Relaxed surfaces of NiW5P20Si10 (Cmc21)

Miller indices refer to the conventional cell with roughly a = 17.2 Å, b = 6.0 Å, c = 25.3 Å. A slab's termination, or an adsorbate's site, needn't be the most stable one. Unless it was free, the lattice is the bulk crystal's, which may come from another functional.

A (511) slab (8 Ni, 160 P, 80 Si and 40 W atoms), relaxed in r2SCAN+rVV10 with the first 124 atoms held:
288
Lattice="17.2218 0 0 5.1664 25.4669 0 0 0 27.2465" pbc="T T F"
Ni 12.052 1.29 11.23
Si 1.731 3.423 11.474
Si 5.176 3.423 11.475
Si 8.608 3.411 11.484
Si 15.493 3.411 11.479
Si 12.058 3.57 11.496
P 13.777 11.825 11.47
P 3.449 11.868 11.482
P 6.885 11.87 11.467
P 10.337 11.872 11.468
P 17.23 11.871 11.475
P 1.722 5.66 11.748
P 5.163 5.66 11.741
P 8.617 5.654 11.743
P 15.503 5.655 11.737
Ni 13.78 13.966 11.721
P 12.062 5.759 11.752
Si 3.434 16.097 11.979
Si 6.879 16.097 11.98
Si 10.339 16.086 11.972
Si 17.224 16.087 11.967
Si 13.774 16.245 11.993
P 1.733 8.497 12.088
P 5.164 8.5 12.064
P 8.606 8.513 12.068
P 12.056 8.493 12.078
P 15.507 8.511 12.09
P 6.888 18.336 12.233
P 10.329 18.328 12.243
P 17.215 18.329 12.237
P 20.669 18.335 12.24
Si 5.17 10.732 12.339
Si 8.611 10.741 12.313
Si 18.948 10.732 12.34
P 13.77 18.433 12.253
Si 12.034 10.722 12.353
Si 15.525 10.736 12.357
P 6.877 21.174 12.563
P 10.325 21.188 12.564
P 13.776 21.169 12.572
P 17.226 21.186 12.586
P 20.668 21.172 12.587
P 5.158 14.971 12.841
P 12.095 14.997 12.822
P 15.458 15.015 12.825
P 18.94 14.97 12.85
Si 6.883 23.406 12.838
Si 10.307 23.414 12.822
Si 13.798 23.4 12.823
Si 20.661 23.406 12.839
P 8.609 15.007 12.893
Si 17.221 23.409 12.866
P 1.726 2.18 13.328
P 12.057 2.227 13.295
P 15.508 2.179 13.336
P 5.207 2.219 13.362
P 8.571 2.2 13.361
W 5.168 19.636 13.4
W 18.937 19.637 13.387
W 8.608 19.659 13.368
W 12.026 19.659 13.412
W 15.521 19.654 13.41
W 1.728 6.844 13.892
W 15.497 6.846 13.878
W 5.145 6.866 13.873
W 8.639 6.871 13.872
W 12.058 6.861 13.915
P 5.161 24.312 13.937
P 8.602 24.313 13.944
P 12.055 24.267 13.939
P 15.495 24.312 13.951
P 18.947 24.311 13.952
Ni 6.886 0.941 14.193
Si 3.441 3.061 14.446
Si 10.327 3.062 14.441
Si 13.787 3.073 14.436
Si 17.232 3.073 14.437
P 5.171 11.523 14.43
P 8.611 11.476 14.432
P 12.064 11.522 14.438
P 15.504 11.519 14.444
P 18.94 11.521 14.43
Si 6.892 3.221 14.458
P 3.451 5.304 14.706
P 10.336 5.305 14.7
P 13.778 5.31 14.71
P 17.218 5.311 14.704
P 6.895 5.41 14.714
Ni 8.613 13.616 14.683
Si 5.172 15.737 14.935
Si 12.058 15.738 14.93
Si 15.489 15.747 14.941
Si 18.934 15.747 14.942
P 6.889 8.144 15.04
P 3.44 8.164 15.031
P 17.219 8.15 15.027
Si 8.607 15.896 14.955
P 13.788 8.148 15.05
P 10.341 8.161 15.052
P 5.163 17.979 15.205
P 12.048 17.98 15.199
P 15.503 17.986 15.203
P 18.943 17.986 15.196
P 8.604 18.084 15.216
Si 3.444 10.391 15.276
Si 6.868 10.372 15.315
Si 10.359 10.386 15.32
Si 13.782 10.382 15.302
Si 17.226 10.382 15.301
P 5.158 20.839 15.527
P 8.61 20.819 15.535
P 12.059 20.836 15.548
P 15.502 20.822 15.549
P 18.932 20.825 15.526
P 6.928 14.648 15.784
P 13.774 14.621 15.812
P 17.213 14.622 15.804
P 10.292 14.666 15.788
Si 5.141 23.065 15.784
Si 8.631 23.05 15.785
Si 12.055 23.06 15.828
Si 15.495 23.057 15.801
Si 18.939 23.057 15.8
P 3.443 14.658 15.855
P 12.041 2.973 7.028
P 8.546 3.189 7.042
P 5.133 3.213 7.067
P 1.536 2.668 7.322
P 15.589 2.76 7.27
P 5.237 12.05 8.116
P 8.586 11.988 8.114
P 12.039 12.254 8.137
P 21.047 24.846 8.14
P 15.517 12.139 8.155
Si 13.715 3.401 8.348
Si 10.32 3.453 8.292
P 18.912 12.266 8.277
Ni 16.96 1.291 8.407
Si 3.399 3.376 8.393
Si 6.863 3.702 8.36
Si 17.205 3.827 8.359
P 13.756 5.693 8.643
W 1.975 7.505 8.564
W 4.963 7.451 8.589
W 8.867 7.475 8.588
W 15.212 7.509 8.607
P 3.417 5.654 8.658
P 10.372 5.704 8.702
P 17.219 6.064 8.714
W 12.059 7.419 8.697
P 6.904 5.951 8.79
Ni 18.955 14.409 8.927
P 13.672 9.182 9.047
P 6.892 8.905 9.14
P 17.227 8.939 9.109
P 10.419 9.141 9.086
P 3.478 9.214 9.071
Si 13.753 11.452 9.224
P 12.089 18.738 9.242
P 5.154 18.821 9.165
P 8.61 18.788 9.233
P 18.952 18.794 9.18
Si 6.901 11.207 9.286
Si 17.182 11.268 9.286
Si 10.356 11.421 9.257
Si 3.489 11.468 9.276
P 15.525 18.738 9.292
Si 18.926 16.638 9.474
P 12.058 21.431 9.464
P 15.546 21.442 9.499
Si 12.07 16.625 9.632
Si 15.482 16.6 9.585
Si 5.177 16.721 9.59
P 8.616 21.441 9.552
P 5.143 21.548 9.644
Si 8.611 16.693 9.654
P 19.024 21.585 9.68
Si 19.287 23.841 9.735
P 13.764 15.205 9.841
P 17.188 15.212 9.845
P 3.489 15.294 9.836
P 6.882 15.315 9.785
P 10.322 15.286 9.791
Si 5.024 23.799 9.842
P 6.888 2.569 10.326
P 17.207 2.624 10.28
Si 8.615 23.43 10.317
Si 15.589 23.417 10.315
P 3.458 2.464 10.435
P 13.727 2.535 10.417
P 10.376 2.571 10.387
W 13.794 20.006 10.437
Si 12.102 23.355 10.374
W 6.859 20.023 10.46
W 10.356 19.976 10.465
W 17.273 20.019 10.472
W 20.672 20.04 10.468
W 3.406 7.206 10.82
W 13.91 7.22 10.845
P 17.358 24.654 10.786
W 6.93 7.191 10.925
W 10.206 7.216 10.851
W 17.209 7.211 10.921
P 6.875 24.665 10.861
P 10.374 24.664 10.882
P 13.828 24.661 10.887
P 20.727 24.77 11.152
P 10.336 1.806 16.349
P 6.848 1.854 16.329
P 3.491 1.923 16.421
P 13.831 1.863 16.395
P 17.172 1.932 16.416
W 6.796 19.296 16.449
W 10.399 19.3 16.372
W 13.666 19.274 16.425
W 17.324 19.259 16.434
W 20.66 19.286 16.351
W 3.459 6.508 16.776
W 6.901 6.504 16.836
W 10.311 6.485 16.832
W 13.782 6.48 16.809
W 17.217 6.49 16.799
Ni 1.717 0.744 16.856
Si 8.587 3.059 16.869
Si 12.08 3.062 16.879
P 20.632 23.949 16.919
P 6.874 23.991 16.895
P 13.799 23.979 16.919
P 17.245 23.98 16.891
Si 1.723 3.12 17.015
P 10.33 23.929 16.956
P 5.191 4.94 17.414
P 15.504 4.938 17.445
Ni 3.423 13.114 17.382
P 3.429 10.94 17.521
P 6.874 11.112 17.5
P 13.768 11.149 17.487
P 17.228 11.094 17.496
P 10.34 11.161 17.495
Si 5.211 2.722 17.719
Si 15.471 2.731 17.735
P 12.054 5.02 17.737
P 1.71 7.892 17.703
P 5.158 7.896 17.713
Si 8.605 9.789 17.697
Si 12.051 9.764 17.682
Si 15.497 9.76 17.675
P 8.6 5.002 17.797
P 1.725 5.133 17.904
Si 6.919 15.035 17.986
Si 17.156 15.002 17.991
Si 13.77 15.052 18.022
Si 10.31 15.259 18.012
P 8.62 7.697 18.137
P 12.044 7.669 18.081
P 15.497 7.659 18.122
Si 3.44 15.391 18.086
P 10.339 17.574 18.137
P 6.869 17.312 18.185
P 13.831 17.33 18.165
P 17.122 17.261 18.243
P 20.686 17.649 18.221
Si 5.202 9.928 18.506
Si 18.891 9.922 18.534
P 10.352 20.537 18.504
P 20.59 20.488 18.521
P 6.899 20.856 18.54
W 15.49 19.006 18.607
P 17.188 20.725 18.576
P 13.851 20.753 18.554
P 5.078 14.039 18.745
W 18.646 18.941 18.672
W 8.402 19.038 18.692
W 12.308 19.011 18.699
W 5.421 19.06 18.739
P 19.022 14.08 18.791
Si 20.395 22.749 18.81
Si 17.548 22.917 18.843
Si 10.348 22.793 18.933
Si 13.927 22.993 18.96
Si 6.735 23.07 18.985
P 15.471 14.242 19.144
P 12.002 14.432 19.138
P 8.63 14.449 19.18
P 8.565 23.185 20.242
P 12.118 23.234 20.224
P 15.784 23.247 20.222
P 4.868 23.289 20.193

A (110) slab (4 Ni, 80 P, 40 Si and 20 W atoms), relaxed in r2SCAN+rVV10:
144
Lattice="9.1133 0 0 0 25.2916 0 0 0 27.518" pbc="T T F"
P 5.968 22.988 6.703
P 5.962 14.16 7.306
P 3.889 20.055 7.707
P 0.168 23.309 7.843
P 3.868 17.269 7.904
Si 4.38 22.175 7.864
W 5.858 18.677 8.15
Si 4.409 15.201 8.344
Si 7.26 22.779 8.481
P 0.153 13.794 8.727
P 7.19 20.525 8.708
P 3.651 7.812 8.907
P 7.275 16.948 8.911
Si 7.197 14.662 9.05
W 8.704 18.787 9.01
P 3.286 23.501 9.279
P 3.188 5.181 9.548
P 1.061 1.948 9.562
Si 1.239 22.59 9.586
W 3.144 18.815 9.679
Si 2.865 3.066 9.948
P 1.017 10.671 9.855
P 3.199 14.106 9.891
P 1.253 20.338 9.945
Si 2.914 9.488 10.145
Si 1.242 15.18 10.068
P 1.258 17.408 10.104
P 6.505 23.668 10.434
W 2.011 7.055 10.496
Ni 1.19 12.765 10.489
P 4.58 1.835 10.708
P 6.478 5.261 10.715
W 6.686 18.865 10.764
P 6.47 7.922 10.938
Si 4.593 22.578 10.876
Si 6.344 3.151 11.045
P 6.422 14.089 11.072
P 4.578 20.274 11.07
P 4.342 10.979 11.154
P 4.564 17.522 11.237
W 4.391 6.571 11.313
Si 4.52 15.232 11.339
Ni 0.702 0.629 11.401
Si 0.689 3.035 11.479
Si 6.261 9.96 11.481
P 0.688 23.7 11.514
P 0.726 5.278 11.753
P 7.921 1.831 11.904
W 0.576 18.943 11.877
Si 0.576 10.296 12.03
Si 7.817 22.772 12.003
P 0.662 14.283 12.076
P 0.61 8.058 12.188
P 7.787 20.494 12.162
W 7.862 6.515 12.369
P 7.786 17.442 12.385
P 7.714 11.264 12.521
Si 7.766 15.171 12.475
Si 3.926 2.651 12.744
P 3.94 23.712 12.711
P 1.86 1.788 12.969
P 3.934 4.922 12.983
W 3.871 19.004 13.046
Si 1.963 22.762 13.127
P 3.92 7.942 13.218
Si 3.847 10.204 13.211
P 1.912 20.485 13.227
P 3.879 14.28 13.275
P 1.892 17.576 13.438
W 2.036 6.443 13.482
P 1.891 11.209 13.631
Si 1.933 15.313 13.638
Si 7.18 2.668 13.88
P 7.223 23.855 13.887
W 7.077 19.088 14.036
P 7.221 4.93 14.08
P 5.234 1.634 14.243
P 7.201 7.839 14.291
P 5.194 20.588 14.3
Si 5.266 22.85 14.307
Si 7.15 10.117 14.391
W 5.242 6.358 14.472
P 7.254 14.433 14.549
P 5.18 17.568 14.535
P 5.173 11.066 14.807
Si 5.187 15.297 14.774
Si 1.347 2.526 15.043
P 1.399 23.91 14.997
P 1.328 4.797 15.133
W 1.251 19.161 15.149
P 8.503 20.704 15.33
P 8.452 1.637 15.442
P 1.326 7.849 15.356
Si 1.297 10.126 15.515
Si 8.537 22.941 15.488
W 8.537 6.297 15.641
P 1.192 14.477 15.614
P 8.388 17.924 15.765
P 8.425 11.054 16.004
Si 8.424 15.681 16.039
Si 2.853 22.606 16.037
Ni 8.411 13.274 16.117
Si 4.594 2.586 16.179
W 4.722 19.217 16.205
P 4.549 4.877 16.281
P 2.691 1.443 16.446
P 4.536 7.628 16.448
P 4.771 23.625 16.364
Si 2.77 15.797 16.473
Si 4.52 9.933 16.642
P 2.643 20.567 16.58
W 2.427 6.219 16.754
P 4.533 14.481 16.81
P 2.636 17.907 16.803
Ni 7.923 0.119 17.029
W 7.102 19.701 17.022
P 2.608 11.022 17.084
Si 7.871 2.535 17.449
P 7.855 4.762 17.414
Si 6.199 22.133 17.373
P 5.914 1.46 17.627
P 7.861 7.692 17.573
Si 6.249 15.712 17.57
P 8.096 23.317 17.663
W 5.969 6.169 17.839
Si 7.874 9.944 17.931
P 8.052 14.594 17.956
P 5.925 17.827 17.97
P 5.827 10.855 18.239
Si 1.916 2.017 18.468
W 0.409 6.142 18.508
P 1.838 4.302 18.607
P 5.462 20.458 18.611
P 8.96 1.148 18.791
P 1.923 7.88 18.81
Si 1.853 10.134 19.037
Si 4.704 2.555 19.174
W 3.256 6.031 19.368
P 5.245 4.623 19.613
Si 4.733 9.529 19.654
P 8.945 10.663 19.675
P 5.224 7.409 19.811
P 3.151 1.514 20.212
P 3.145 10.342 20.815

A (201) slab (8 Ni, 160 P, 80 Si and 40 W atoms), relaxed in r2SCAN+rVV10 with the first 140 atoms held:
288
Lattice="5.9657 0 0 0 53.4347 0 0 0 31.0435" pbc="T T F"
Si 1.994 3.629 11.809
P 4.97 9.017 11.789
Si 4.977 30.347 11.809
P 1.987 35.734 11.789
P 0.993 19.399 11.897
Si 3.982 24.797 11.876
P 3.976 46.116 11.897
Si 0.999 51.514 11.876
P 3.978 2.658 12.148
P 0.995 29.376 12.148
W 0.997 7.669 12.261
W 3.98 34.387 12.261
P 4.002 12.642 12.42
P 1.019 39.359 12.42
Si 1.018 17.273 12.621
P 3.971 22.659 12.603
Si 4.001 43.99 12.621
P 0.989 49.377 12.603
P 4.977 6.309 12.701
Si 1.983 11.718 12.696
P 1.994 33.026 12.701
Si 4.966 38.435 12.696
P 4.971 16.334 12.941
P 1.988 43.051 12.941
W 2 21.292 13.098
W 4.982 48.01 13.098
P 4.964 26.307 13.189
P 1.982 53.024 13.189
Si 4.977 4.184 13.438
P 1.994 9.58 13.424
Si 1.994 30.901 13.438
P 4.977 36.298 13.424
P 3.975 19.94 13.546
Si 0.983 25.342 13.512
P 0.992 46.657 13.546
Si 3.966 52.06 13.512
Ni 4.968 14.294 13.635
Ni 1.985 41.011 13.635
P 0.995 3.208 13.762
P 3.978 29.925 13.762
W 3.966 8.196 13.867
W 0.983 34.913 13.867
P 0.948 13.202 14.007
P 3.931 39.919 14.007
P 0.996 23.211 14.242
P 3.979 49.928 14.242
P 1.991 6.851 14.337
Si 3.962 17.823 14.28
P 4.974 33.568 14.337
Si 0.979 44.54 14.28
Si 4.975 12.12 14.375
Si 1.992 38.838 14.375
P 1.981 16.846 14.59
P 4.964 43.564 14.59
W 4.969 21.856 14.691
W 1.986 48.573 14.691
P 4.964 0.141 14.81
P 1.982 26.859 14.81
Si 2.004 4.726 15.047
Si 4.986 31.443 15.047
P 4.979 10.035 15.086
Si 3.966 25.898 15.143
P 1.996 36.752 15.086
Si 0.983 52.615 15.143
P 0.989 20.509 15.172
P 3.972 47.226 15.172
P 3.985 3.763 15.397
P 1.002 30.48 15.397
W 1.028 8.754 15.522
W 4.01 35.471 15.522
P 4.002 13.727 15.607
P 1.019 40.444 15.607
Si 0.989 18.376 15.885
P 3.979 23.763 15.865
Si 3.972 45.093 15.885
P 0.996 50.481 15.865
P 4.972 7.428 15.973
Si 1.983 12.826 15.951
P 1.99 34.145 15.973
Si 4.966 39.544 15.951
P 4.97 17.405 16.224
P 1.988 44.122 16.224
W 1.986 22.416 16.337
W 4.969 49.133 16.337
P 1.964 0.671 16.496
P 4.947 27.388 16.496
Si 4.947 5.302 16.697
P 1.994 10.688 16.679
Si 1.965 32.02 16.697
P 4.977 37.406 16.679
P 3.972 21.055 16.777
Si 0.999 26.464 16.772
P 0.989 47.772 16.777
Si 3.982 53.182 16.772
P 0.995 4.363 17.017
P 3.977 31.08 17.017
W 3.966 9.322 17.173
W 0.983 36.039 17.173
P 1.001 14.336 17.265
P 3.984 41.053 17.265
Si 3.972 18.93 17.514
P 0.989 24.327 17.5
Si 0.989 45.648 17.514
P 3.971 51.044 17.5
P 1.991 7.969 17.621
Si 4.983 13.372 17.587
P 4.974 34.686 17.621
Si 2 40.089 17.587
Ni 0.998 2.323 17.711
Ni 3.98 29.04 17.711
P 1.988 17.954 17.838
P 4.97 44.672 17.838
W 4.982 22.942 17.943
W 2 49.659 17.943
P 5.017 1.231 18.083
P 2.034 27.948 18.083
P 4.97 11.24 18.318
P 1.987 37.957 18.318
Si 2.004 5.852 18.356
P 0.992 21.597 18.413
Si 4.986 32.569 18.356
P 3.975 48.315 18.413
Si 0.991 0.15 18.451
Si 3.973 26.867 18.451
P 3.985 4.876 18.666
P 1.002 31.593 18.666
W 0.997 9.885 18.767
W 3.98 36.602 18.767
P 3.984 14.888 18.886
P 1.001 41.605 18.886
Si 0.979 19.472 19.123
Si 3.962 46.189 19.123
P 4.977 8.538 19.248
Si 2 13.927 19.219
P 3.969 24.781 19.162
P 1.994 35.255 19.248
Si 4.983 40.644 19.219
P 0.986 51.498 19.162
P 4.964 18.509 19.473
P 1.981 45.226 19.473
P 1.41 4.81 7.047
P 1.118 10.534 7.223
P 4.156 37.335 7.213
P 1.995 16.931 7.527
P 4.979 43.657 7.527
P 1.011 20.857 7.754
P 5.093 31.616 7.769
P 3.994 47.583 7.76
W 3.306 5.773 8.006
Si 5.297 9.784 8.116
P 4.752 51.345 8.148
Si 4.028 17.601 8.248
P 1.778 24.646 8.155
Si 2.425 36.605 8.223
Si 1.047 44.325 8.248
P 4.987 7.629 8.468
P 1.076 28.413 8.517
P 2.015 34.503 8.549
P 3.935 1.807 8.616
Si 2.38 3.495 8.625
W 5.048 19.835 8.596
W 2.064 46.561 8.597
P 0.961 18.429 8.815
Si 5.297 29.716 8.775
P 3.945 45.155 8.816
P 4.015 11.401 8.965
Si 3.635 23.929 8.996
P 1.037 38.189 8.985
Si 0.65 50.653 9.006
P 4.813 15.566 9.094
P 1.831 42.29 9.092
W 1.201 6.405 9.195
Si 1.951 10.522 9.249
W 3.982 33.108 9.188
Si 4.972 37.23 9.245
P 3.915 21.776 9.428
P 0.933 48.501 9.43
Ni 4.022 53.149 9.386
Si 0.933 16.318 9.454
Ni 1.066 26.396 9.481
Si 3.916 43.042 9.453
P 5.023 5.173 9.641
P 2.072 31.921 9.624
W 2.059 20.268 9.853
P 5.055 25.335 9.924
W 5.04 46.994 9.858
P 2.075 52.066 9.92
Si 1.939 29.711 10.107
P 1.154 2.326 10.198
Si 4.988 3.003 10.152
P 1.965 8.464 10.159
Si 0.99 24.126 10.168
P 4.962 35.157 10.15
Si 3.976 50.861 10.171
P 3.869 18.758 10.449
P 4.005 28.876 10.393
P 0.885 45.481 10.449
W 3.933 7.098 10.699
P 1.034 12.041 10.672
W 0.977 33.84 10.675
P 4.033 38.75 10.674
Si 3.954 16.562 10.949
Si 0.971 43.284 10.948
Si 4.978 11.154 11.01
P 0.953 22.054 11.039
Si 2.001 37.882 11.008
P 3.936 48.784 11.041
P 5.02 32.481 11.218
P 2.025 5.759 11.296
P 1.943 15.641 11.317
P 4.927 42.361 11.315
W 4.898 20.732 11.434
W 1.92 47.452 11.434
P 1.951 25.684 11.5
P 4.93 52.421 11.488
W 1.943 23.484 19.588
W 4.924 50.204 19.589
P 1.959 1.811 19.726
P 4.944 28.524 19.729
P 4.995 38.514 19.749
P 2.051 11.793 19.847
Si 4.976 6.393 20.02
P 3.973 22.125 19.976
Si 1.995 33.112 20.015
P 0.99 48.847 19.977
Si 4.018 0.96 20.068
Si 1.037 27.67 20.069
W 3.977 10.427 20.341
W 0.945 37.156 20.323
P 1.043 5.52 20.365
P 4.011 32.203 20.356
P 0.964 25.47 20.586
P 3.945 52.194 20.584
P 4.969 35.755 20.842
P 1.994 9.116 20.871
Si 4.82 14.437 20.907
P 1.038 15.131 20.942
Si 4.073 20.085 20.942
Si 1.855 41.222 20.946
Si 1.097 46.81 20.941
P 4.115 41.723 21.034
W 5.118 23.948 21.134
W 2.133 50.672 21.135
P 1.913 19.016 21.189
P 4.887 45.768 21.185
P 5.055 12.288 21.45
Ni 2.218 16.834 21.434
Ni 5.126 43.563 21.356
P 0.948 22.425 21.533
P 2.01 39.033 21.489
P 3.928 49.152 21.54
Si 1.005 1.13 21.625
Si 3.989 27.838 21.626
Si 1.977 7.044 21.788
Si 4.941 33.71 21.78
W 4.203 37.785 21.838
W 1.079 11.125 21.946
P 4.886 1.873 21.979
P 4.013 6.092 22.047
Si 0.267 20.402 22
P 1.904 28.58 21.981
P 1.025 32.784 22.048
Si 3.24 47.134 22.004
Si 2.062 13.626 22.325
P 4.031 25.723 22.313
P 1.048 52.449 22.315
P 3.507 15.4 22.436
W 2.121 24.283 22.406
P 0.557 42.327 22.426
W 5.101 51.01 22.405
P 5.016 9.778 22.477
P 2.069 36.498 22.488
Si 5.289 40.38 22.57
Si 5.407 7.671 22.81
Si 1.152 26.531 22.801
Si 4.136 53.26 22.799
Si 2.349 34.356 22.905
P 4.079 22.923 23.095
W 0.345 38.218 23.104
P 1.09 49.647 23.094
P 4.347 20.714 23.273
P 1.353 47.439 23.28
P 2.109 0.539 23.538
P 5.092 27.248 23.54
P 1.166 6.934 23.823
P 2.036 12.058 23.822
P 4.123 33.616 23.816
P 4.376 39.073 24.146

A (100) slab (4 Ni, 80 P, 40 Si and 20 W atoms), relaxed in r2SCAN+rVV10 with the first 58 atoms held:
144
Lattice="5.9657 0 0 0 25.2916 0 0 0 30.2738" pbc="T T F"
P 0.995 1.632 12.571
Si 4.977 2.661 12.563
P 4.977 4.91 12.576
W 0.997 6.34 12.554
P 4.97 7.767 12.566
Si 4.983 10.021 12.562
P 1.001 11.038 12.567
P 4.97 14.278 12.571
Si 0.989 15.307 12.563
P 0.989 17.555 12.576
W 4.969 18.986 12.554
P 0.996 20.413 12.566
Si 0.983 22.667 12.562
P 4.964 23.683 12.567
P 3.978 1.632 14.276
Si 1.994 2.661 14.284
P 1.994 4.91 14.271
W 3.98 6.34 14.292
P 1.987 7.767 14.281
Si 2 10.021 14.285
P 3.984 11.038 14.28
P 1.988 14.278 14.276
Si 3.972 15.307 14.284
P 3.972 17.555 14.271
W 1.986 18.986 14.292
P 3.979 20.413 14.281
Si 3.966 22.667 14.285
P 1.982 23.683 14.28
P 1.002 1.631 16.003
Si 4.986 2.655 15.981
P 4.974 4.896 15.994
W 0.983 6.32 15.982
P 4.977 7.774 16.01
Si 4.966 10.032 16.01
P 1.019 10.996 16.046
P 4.964 14.276 16.003
Si 0.979 15.301 15.981
P 0.992 17.541 15.994
W 4.982 18.966 15.982
P 0.989 20.419 16.01
Si 0.999 22.678 16.01
P 4.947 23.641 16.046
P 3.977 1.677 17.729
Si 1.965 2.669 17.729
P 1.99 4.914 17.729
W 4.01 6.315 17.729
P 1.996 7.668 17.729
Si 1.992 9.872 17.729
P 3.931 11.014 17.729
Ni 1.985 12.168 17.729
P 1.988 14.323 17.729
Si 4.001 15.315 17.729
P 3.976 17.56 17.729
W 1.955 18.961 17.729
P 3.969 20.314 17.729
Si 3.973 22.518 17.729
P 2.034 23.66 17.729
Ni 3.98 24.813 17.729
P 1.27 5.473 6.721
P 4.696 18.119 6.721
P 4.243 10.929 7.113
P 1.723 23.575 7.113
P 3.897 3.415 7.194
P 2.069 16.06 7.194
P 2.139 7.804 7.494
P 3.827 20.45 7.494
Si 1.807 3.612 7.766
Si 2.478 9.938 7.846
Si 4.159 16.258 7.766
Si 3.488 22.584 7.846
W 3.459 5.839 7.949
W 2.507 18.485 7.949
P 0.986 1.766 8.925
Si 4.98 9.73 8.859
Ni 4.896 12.2 8.913
P 4.98 14.412 8.925
Si 0.986 22.375 8.859
Ni 1.069 24.845 8.913
P 5.029 7.445 8.993
P 0.886 11.011 8.992
P 0.937 20.091 8.993
P 5.08 23.657 8.992
Si 4.91 2.701 9.126
Si 1.056 15.346 9.126
W 1.274 6.18 9.248
W 4.692 18.825 9.248
P 5.146 4.888 9.413
P 0.82 17.533 9.413
P 4.091 10.868 10.633
P 1.875 23.513 10.633
P 3.975 1.571 10.812
Si 1.974 2.558 10.817
Si 1.973 10.109 10.765
P 1.99 14.217 10.812
Si 3.992 15.204 10.817
Si 3.993 22.755 10.765
W 3.921 6.327 10.941
P 1.975 7.836 10.886
W 2.045 18.973 10.941
P 3.99 20.482 10.886
P 2.051 4.79 11.037
P 3.915 17.436 11.037
P 4.969 4.89 19.435
P 4.972 7.775 19.42
P 1.047 11.012 19.426
P 0.997 17.535 19.435
P 0.994 20.42 19.42
P 4.919 23.658 19.426
P 1.021 1.591 19.455
Si 5 2.602 19.523
W 1.006 6.317 19.506
Si 4.977 10.083 19.492
P 4.945 14.237 19.455
Si 0.966 15.248 19.523
W 4.96 18.962 19.506
Si 0.988 22.729 19.492
P 2.133 4.656 21.101
W 3.851 6.338 21.083
P 2.117 8.008 21.099
P 3.833 17.302 21.101
W 2.115 18.984 21.083
P 3.849 20.653 21.099
P 4.076 1.51 21.272
Si 2.01 2.421 21.315
Si 2.013 10.246 21.328
P 4.073 11.161 21.262
P 1.89 14.156 21.272
Si 3.955 15.067 21.315
Si 3.953 22.892 21.328
P 1.892 23.807 21.262
W 0.903 6.326 22.15
W 5.063 18.971 22.15
Si 5.394 2.852 22.493
Si 5.4 9.832 22.482
Si 0.572 15.497 22.493
Si 0.566 22.478 22.482
P 4.97 7.725 22.836
P 0.995 20.371 22.836
P 4.956 4.957 22.857
P 1.01 17.602 22.857
P 1.175 1.874 23.253
P 1.175 10.805 23.261
P 4.791 14.52 23.253
P 4.791 23.45 23.261
